Relaxed structures: Si0.5625Ge0.4375/Si0.15625Ge0.84375 on Ge(110)

Each layer is strained to the substrate's lattice, and an alloy is one quasirandom cell.

A superlattice of the two layers (Ge82Si46), relaxed in r2SCAN:
128
Lattice="7.9903 0 0 0 11.3 0 0 0 31.2874" pbc="T T T"
Si 1.965 4.234 0.946
Si 0.027 0.001 0.998
Si 6.027 4.223 1.004
Ge 4.001 5.575 0.963
Si 7.986 5.598 0.998
Si 1.964 9.922 0.985
Ge 6.028 9.899 0.993
Ge 3.968 11.292 0.999
Si 7.971 1.401 2.909
Si 4.014 1.459 2.895
Ge 1.981 2.809 2.898
Si 6.009 2.784 2.884
Si 7.973 7.023 2.895
Ge 4.015 7.086 2.889
Si 6.04 8.434 2.905
Ge 1.95 8.458 2.884
Ge 4.004 0.018 4.81
Si 1.956 4.244 4.846
Ge 6.032 4.216 4.836
Si 0.02 5.639 4.815
Ge 3.969 5.613 4.84
Ge 6.034 9.886 4.835
Si 7.982 0.043 4.851
Ge 1.958 9.92 4.859
Si 0.002 1.431 6.779
Ge 3.991 1.488 6.773
Si 1.95 2.847 6.764
Si 6.037 2.814 6.797
Ge 0.003 7.057 6.775
Ge 3.99 7.113 6.779
Si 1.979 8.495 6.798
Si 6.008 8.463 6.77
Si 0.021 0.014 8.693
Si 1.958 4.241 8.68
Si 6.032 4.212 8.698
Ge 4.002 5.582 8.697
Si 7.983 5.61 8.718
Si 1.957 9.914 8.681
Ge 6.031 9.886 8.703
Ge 3.969 11.288 8.717
Si 7.971 1.399 10.621
Si 4.013 1.453 10.616
Ge 1.981 2.812 10.628
Si 6.008 2.783 10.591
Si 7.971 7.024 10.62
Ge 4.016 7.081 10.635
Si 6.04 8.435 10.631
Ge 1.949 8.461 10.597
Ge 4.006 0.016 12.534
Ge 6.032 4.213 12.542
Si 0.018 5.637 12.538
Si 7.981 0.043 12.568
Si 1.956 4.245 12.578
Ge 3.973 5.609 12.59
Ge 1.96 9.922 12.573
Ge 6.033 9.887 12.558
Si 7.989 1.438 14.496
Ge 3.994 1.493 14.488
Si 1.955 2.836 14.482
Si 6.032 2.816 14.496
Ge 0.002 7.07 14.487
Ge 3.993 7.109 14.536
Si 1.984 8.478 14.493
Si 6.006 8.47 14.498
Si 0.004 0.027 16.404
Ge 3.99 0.007 16.432
Ge 1.991 4.273 16.425
Ge 6 4.276 16.409
Si 3.994 5.648 16.442
Si 0.002 5.655 16.435
Ge 1.962 9.908 16.414
Ge 6.027 9.908 16.419
Ge 0.007 1.405 18.378
Ge 3.991 1.424 18.419
Ge 5.998 2.831 18.396
Ge 1.994 2.853 18.44
Ge 0.007 7.032 18.4
Ge 3.988 7.032 18.4
Ge 1.993 8.468 18.397
Ge 5.997 8.462 18.41
Ge 0.005 0.005 20.395
Ge 3.991 0.005 20.408
Si 1.994 4.209 20.433
Ge 5.997 4.232 20.396
Ge 0.033 5.616 20.406
Ge 3.963 5.617 20.41
Ge 1.998 9.876 20.396
Ge 5.993 9.885 20.402
Ge 0.034 1.428 22.402
Ge 3.963 1.453 22.383
Ge 5.999 2.828 22.392
Si 1.993 2.852 22.371
Ge 0.004 7.035 22.406
Ge 3.992 7.043 22.409
Ge 1.993 8.465 22.392
Ge 5.998 8.46 22.386
Ge 1.998 4.265 24.335
Si 0.009 0.013 24.352
Ge 3.987 0.011 24.357
Ge 5.994 4.286 24.362
Si 0.005 5.642 24.359
Si 3.991 5.641 24.35
Ge 1.969 9.915 24.361
Ge 6.022 9.921 24.353
Ge 0.007 1.405 26.311
Ge 3.991 1.429 26.342
Ge 6 2.83 26.337
Ge 0.009 7.03 26.319
Ge 3.988 7.037 26.299
Ge 1.994 8.465 26.329
Ge 5.998 8.461 26.329
Ge 1.993 2.85 26.356
Ge 0.007 0.003 28.324
Ge 3.989 0.007 28.33
Si 1.994 4.209 28.346
Ge 5.997 4.234 28.337
Ge 0.036 5.619 28.329
Ge 3.96 5.62 28.306
Ge 1.997 9.872 28.329
Ge 5.995 9.884 28.325
Ge 0.037 1.421 30.33
Ge 3.961 1.449 30.313
Ge 6.004 2.828 30.339
Si 1.988 2.862 30.298
Ge 0.007 7.023 30.338
Ge 3.987 7.048 30.296
Ge 1.988 8.485 30.346
Ge 6 8.452 30.303
